Relaxed crystal structures

Yb7Au3 (P63mc), relaxed in r2SCAN:
{"group": "P6_3mc", "cell": {"a": 10.13, "c": 6.397}, "sites": [["Yb", "2b", "1/3", "2/3", 0], ["Yb", "6c", 0.1261, 0.8739, 0.2015], ["Yb", "6c", 0.4606, 0.5394, 0.4882], ["Au", "6c", 0.1897, 0.8103, 0.7661]]}

YbAu (Pnma), relaxed in r2SCAN:
{"group": "Pnma", "cell": {"a": 7.293, "b": 4.549, "c": 5.777}, "sites": [["Yb", "4c", 0.181, 0.25, 0.1402], ["Au", "4c", 0.0423, 0.25, 0.6497]]}

YbAu2 (I4/mmm), relaxed in r2SCAN:
{"group": "I4/mmm", "cell": {"a": 3.718, "c": 9.037}, "sites": [["Yb", "2a", 0, 0, 0], ["Au", "4e", 0, 0, 0.3342]]}

YbAu (Cmcm), relaxed in r2SCAN:
{"group": "Cmcm", "cell": {"a": 3.883, "b": 10.896, "c": 4.539}, "sites": [["Yb", "4c", 0, 0.1389, 0.25], ["Au", "4c", 0, 0.4147, 0.25]]}

Yb3Au4 (R-3), relaxed in r2SCAN:
{"group": "R-3", "cell": {"a": 13.52, "c": 5.94}, "sites": [["Yb", "18f", 0.0453, 0.2103, 0.2345], ["Au", "18f", 0.2756, 0.2204, 0.282], ["Au", "3a", 0, 0, 0], ["Au", "3b", 0, 0, 0.5]]}
